Relaxed structures from a DFT study of the aqueous cleavage of the Ge-Ge bond of Ge(GeH3)3-GeH3 (a cluster model of germanium) by F⁻; 3 further explicit waters

They can include metastable forms and fragments. Learned potentials proposed many of the starting structures.

The reactants' complex (1 F, 5 Ge, 18 H and 3 O atoms, charge -1, singlet), relaxed in B3LYP-D4 in a continuum of water:
27
pbc="F F F"
Ge 2.096 -0.466 2.354
Ge 1.538 -0.102 0.008
Ge 3.582 0.502 -1.181
Ge 0.681 -2.166 -0.969
Ge -0.022 1.764 -0.175
F -3.504 -0.415 0.034
O -4.029 2.116 0.227
O -1.98 -1.052 2.033
O -2.488 -0.618 -2.339
H 3.076 -1.649 2.507
H 0.834 -0.78 3.187
H 2.764 0.789 2.957
H 4.205 1.785 -0.586
H 4.633 -0.626 -1.087
H 3.298 0.762 -2.677
H 0.471 -2.003 -2.489
H -0.652 -2.605 -0.334
H 1.711 -3.298 -0.752
H -1.088 1.724 0.939
H 0.75 3.096 -0.041
H -0.742 1.771 -1.54
H -3.163 2.525 0.372
H -3.828 1.14 0.157
H -2.544 -0.8 1.249
H -1.108 -0.672 1.847
H -1.625 -0.182 -2.284
H -2.865 -0.542 -1.417

The products' complex (1 F, 5 Ge, 18 H and 3 O atoms, charge -1, singlet), relaxed in B3LYP-D4 in a continuum of water:
27
pbc="F F F"
Ge 0.871 -0.819 -1.379
Ge 0.081 0.432 0.55
Ge -2.125 -0.064 1.444
Ge 1.78 1.054 2.181
Ge -3.222 -0.766 -2.421
F 0.462 -1.687 1.619
O 2.257 2.852 -1.226
O 2.69 -2.887 1.314
O -0.203 2.108 -0.36
H 2.375 -1.141 -1.231
H 0.115 -2.154 -1.528
H 0.692 -0.019 -2.69
H -2.066 -0.204 2.982
H -3.144 1.053 1.114
H -2.676 -1.386 0.868
H 1.343 0.69 3.617
H 3.113 0.327 1.897
H 2.069 2.576 2.154
H -3.318 -0.577 -3.946
H -4.606 -0.526 -1.791
H -2.762 -2.201 -2.113
H 2.834 2.664 -0.472
H 1.348 2.612 -0.903
H 3.044 -2.541 0.482
H 1.812 -2.406 1.428
H -2.213 0.236 -1.842
H -0.553 2.774 0.252

An intermediate (1 F, 5 Ge, 18 H and 3 O atoms, charge -1, singlet), relaxed in B3LYP-D4 in a continuum of water:
27
pbc="F F F"
Ge 1.505 -1.301 -1.024
Ge 1.089 0.618 0.437
Ge 2.514 0.713 2.424
Ge -1.068 1.753 0.644
Ge -1.026 -2.025 1.875
F 1.954 1.935 -0.641
O 0.723 1.657 -3.124
O -1.778 0.481 -2.646
O -2.421 -1.829 -1.261
H 2.77 -0.986 -1.852
H 0.346 -1.594 -1.989
H 1.776 -2.554 -0.168
H 3.646 1.744 2.222
H 3.146 -0.666 2.698
H 1.682 1.128 3.655
H -2.252 0.776 0.538
H -1.121 2.443 2.024
H -1.195 2.833 -0.449
H -1.681 -1.34 3.168
H 0.104 -0.86 1.753
H -0.053 -2.979 2.718
H -0.116 1.208 -2.882
H 1.181 1.81 -2.274
H -2.339 1.172 -2.264
H -1.974 -0.325 -2.11
H -3.379 -1.862 -1.114
H -2.032 -1.95 -0.357

A reactant or product on its own (5 Ge and 12 H atoms, singlet), relaxed in B3LYP-D4 in a continuum of water:
17
pbc="F F F"
Ge 1.9 -1.438 0.512
Ge -0.003 -0.001 0.003
Ge -2.07 -1.262 0.287
Ge 0.167 0.778 -2.301
Ge 0.001 1.92 1.503
H 1.839 -1.941 1.971
H 1.923 -2.671 -0.418
H 3.23 -0.673 0.327
H -2.196 -1.788 1.734
H -2.112 -2.474 -0.669
H -3.3 -0.376 -0.009
H 0.114 -0.409 -3.287
H -0.993 1.739 -2.645
H 1.496 1.531 -2.529
H 1.305 2.733 1.352
H -1.187 2.859 1.193
H -0.115 1.471 2.976
